Relaxed surfaces of BNi6P2 (I4/mmm)

Miller indices refer to the conventional cell with roughly a = 3.6 Å, c = 15.3 Å. A slab's termination, or an adsorbate's site, needn't be the most stable one. Unless it was free, the lattice is the bulk crystal's, which may come from another functional.

A (103) slab (3 B, 18 Ni and 6 P atoms), relaxed in r2SCAN:
27
Lattice="3.5218 0 0 -1.7609 9.5214 0 0 0 21.4374" pbc="T T F"
Ni 0 1.932 7.229
Ni 1.762 5.411 7.226
Ni 0.001 8.705 7.311
P 1.762 3.164 7.611
P 0.001 6.548 7.717
B 0.001 0.057 7.978
Ni 0.001 4.268 8.391
Ni 1.761 1.094 8.61
Ni 1.762 7.606 8.579
Ni 1.761 3.283 9.912
Ni 0 0.04 10.043
Ni 0.001 6.589 9.975
P 0 4.443 10.636
B 1.761 7.567 10.719
P 1.761 1.171 10.801
Ni 1.761 5.574 11.395
Ni 0 2.33 11.526
Ni -0.001 8.546 11.462
Ni 0 4.519 12.828
Ni 1.76 7.529 12.859
Ni 1.76 1.345 13.046
B 1.76 5.556 13.46
P -0.001 8.587 13.721
P -0.001 2.45 13.826
Ni -0.001 6.43 14.126
Ni -0.001 0.202 14.212
Ni 1.76 3.682 14.209

A (103) slab with H2O added as an adsorbate (6 B, 2 H, 36 Ni, 1 O and 12 P atoms), relaxed in r2SCAN with the first 30 atoms held:
57
Lattice="7.0435 0 0 -1.7609 9.5214 0 0 0 21.4374" pbc="T T F"
Ni 0 1.932 5.979
Ni 3.522 1.932 5.979
Ni 1.762 5.411 5.976
Ni 5.284 5.411 5.976
Ni 0.001 8.705 6.061
Ni 3.523 8.705 6.061
P 1.762 3.164 6.361
P 5.283 3.164 6.361
P 0.001 6.548 6.467
P 3.523 6.548 6.467
B 0.001 0.057 6.728
B 3.522 0.057 6.728
Ni 0.001 4.268 7.141
Ni 3.523 4.268 7.141
Ni 1.762 7.606 7.329
Ni 5.284 7.606 7.329
Ni 1.761 1.094 7.36
Ni 5.283 1.094 7.36
Ni 1.761 3.283 8.662
Ni 5.283 3.283 8.662
Ni 0.001 6.589 8.725
Ni 3.522 6.589 8.725
Ni 0 0.04 8.793
Ni 3.522 0.04 8.793
P 0 4.443 9.386
P 3.522 4.443 9.386
B 1.761 7.567 9.469
B 5.283 7.567 9.469
P 1.761 1.171 9.551
P 5.283 1.171 9.551
Ni 1.761 5.574 10.147
Ni 5.283 5.569 10.144
Ni -0.003 8.542 10.203
Ni 3.524 8.546 10.207
Ni 0 2.322 10.289
Ni 3.522 2.332 10.271
Ni -0.001 4.514 11.578
Ni 3.523 4.518 11.581
Ni 1.762 7.54 11.605
Ni 5.279 7.525 11.598
Ni 1.789 1.324 11.799
Ni 5.255 1.321 11.797
B 5.283 5.546 12.207
B 1.758 5.554 12.212
P 0.012 8.6 12.452
P 3.508 8.594 12.465
P 0.001 2.42 12.582
P 3.522 2.447 12.58
Ni 0 0.191 12.927
Ni 1.756 3.669 12.948
Ni 5.288 3.664 12.949
Ni -0.001 6.442 12.856
Ni 3.518 6.438 12.865
Ni 3.53 0.205 13.134
O 1.588 9.481 15.266
H 1.682 8.531 15.402
H 2.425 0.15 15.467

A (103) slab with NH3 added as an adsorbate (6 B, 3 H, 1 N, 36 Ni and 12 P atoms), relaxed in r2SCAN with the first 30 atoms held:
58
Lattice="7.0435 0 0 -1.7609 9.5214 0 0 0 21.4374" pbc="T T F"
Ni 0 1.932 5.979
Ni 3.522 1.932 5.979
Ni 1.762 5.411 5.976
Ni 5.284 5.411 5.976
Ni 0.001 8.705 6.061
Ni 3.523 8.705 6.061
P 1.762 3.164 6.361
P 5.283 3.164 6.361
P 0.001 6.548 6.467
P 3.523 6.548 6.467
B 0.001 0.057 6.728
B 3.522 0.057 6.728
Ni 0.001 4.268 7.141
Ni 3.523 4.268 7.141
Ni 1.762 7.606 7.329
Ni 5.284 7.606 7.329
Ni 1.761 1.094 7.36
Ni 5.283 1.094 7.36
Ni 1.761 3.283 8.662
Ni 5.283 3.283 8.662
Ni 0.001 6.589 8.725
Ni 3.522 6.589 8.725
Ni 0 0.04 8.793
Ni 3.522 0.04 8.793
P 0 4.443 9.386
P 3.522 4.443 9.386
B 1.761 7.567 9.469
B 5.283 7.567 9.469
P 1.761 1.171 9.551
P 5.283 1.171 9.551
Ni 1.765 5.569 10.142
Ni 5.279 5.568 10.142
Ni -0.001 8.548 10.21
Ni 3.521 8.543 10.224
Ni -0.001 2.341 10.284
Ni 3.523 2.323 10.274
Ni 3.521 4.503 11.57
Ni 0 4.57 11.585
Ni 1.739 7.511 11.604
Ni 5.303 7.51 11.603
Ni 1.757 1.343 11.787
Ni 5.286 1.332 11.791
B 1.752 5.555 12.219
B 5.29 5.553 12.219
P -0.002 8.57 12.473
P 3.522 8.562 12.493
P 0 2.448 12.581
P 3.521 2.429 12.574
Ni 3.521 6.413 12.849
Ni 0.003 0.19 12.944
Ni 3.518 0.187 12.938
Ni 1.763 3.674 12.938
Ni 5.28 3.669 12.932
Ni -0.001 6.419 13.035
N -0.01 6.49 15.083
H -0.824 6.991 15.421
H 0.816 6.959 15.436
H -0.032 5.554 15.471
